Relaxed crystal structures

BaBe5P4 (P-1), relaxed in r2SCAN:
{"group": "P-1", "cell": {"a": 6.992, "b": 6.529, "c": 7.359, "alpha": 73.63, "beta": 75.06, "gamma": 88.22}, "sites": [["Ba", "2i", -0.0019, 0.0096, 0.2474], ["P", "2i", 0.1791, 0.6252, 0.054], ["P", "2i", 0.1977, 0.637, 0.5354], ["P", "2i", 0.3723, 0.1937, 0.8593], ["P", "2i", 0.3752, 0.2142, 0.3541], ["Be", "2i", 0.4552, 0.8464, 0.9214], ["Be", "2i", 0.463, 0.8594, 0.4192], ["Be", "2i", 0.1598, 0.4477, 0.8427], ["Be", "2i", 0.1129, 0.4305, 0.3701], ["Be", "2i", 0.6063, 0.4293, 0.747]]}

BaBe6Si2P2 (C2/m), relaxed in r2SCAN:
{"group": "I2/m", "cell": {"a": 9.359, "b": 3.624, "c": 9.721, "beta": 94.59}, "sites": [["Ba", "2b", 0, 0.5, 0], ["P", "4i", 0.915, 0, 0.726], ["Si", "4i", 0.2908, 0, 0.9255], ["Be", "4i", 0.1707, 0, 0.7103], ["Be", "4i", 0.2685, 0, 0.1584], ["Be", "4i", 0.5205, 0, 0.8915]]}

BaBe5P4 (I-4), relaxed in r2SCAN:
{"group": "I-4", "cell": {"a": 9.028, "c": 3.767}, "sites": [["Ba", "2a", 0, 0, 0], ["Be", "2c", 0, 0.5, 0.25], ["Be", "8g", 0.2977, 0.159, 0.483], ["P", "8g", 0.0836, 0.2878, 0.4917]]}
